Relaxed crystal structures

TmAcO3 (Pnma), relaxed in r2SCAN:
{"group": "Pnma", "cell": {"a": 6.09, "b": 8.5, "c": 5.964}, "sites": [["Tm", "4a", 0, 0, 0], ["Ac", "4c", 0.0438, 0.25, 0.4881], ["O", "4c", 0.4597, 0.25, 0.6051], ["O", "8d", 0.2034, 0.5565, 0.7029]]}

TlAc3O6 (Cmc21), relaxed in r2SCAN:
{"group": "Cmc2_1", "cell": {"a": 9.83, "b": 12.345, "c": 6.052}, "sites": [["Tl", "4a", 0, 0.1811, 0], ["Ac", "4a", 0, 0.3964, 0.4351], ["Ac", "8b", 0.1972, 0.1079, 0.4777], ["O", "4a", 0, 0.0295, 0.18], ["O", "4a", 0, 0.2185, 0.6604], ["O", "8b", 0.159, 0.4871, 0.7086], ["O", "8b", 0.1588, 0.263, 0.1961]]}

AcNbO4 (Cmc21), relaxed in r2SCAN:
{"group": "Cmc2_1", "cell": {"a": 4.008, "b": 14.588, "c": 5.84}, "sites": [["Ac", "4a", 0, 0.1606, 0], ["Nb", "4a", 0, 0.4137, 0.0436], ["O", "4a", 0, 0.0812, 0.5771], ["O", "4a", 0, 0.3021, 0.2447], ["O", "4a", 0, 0.3382, 0.786], ["O", "4a", 0, 0.4687, 0.3919]]}
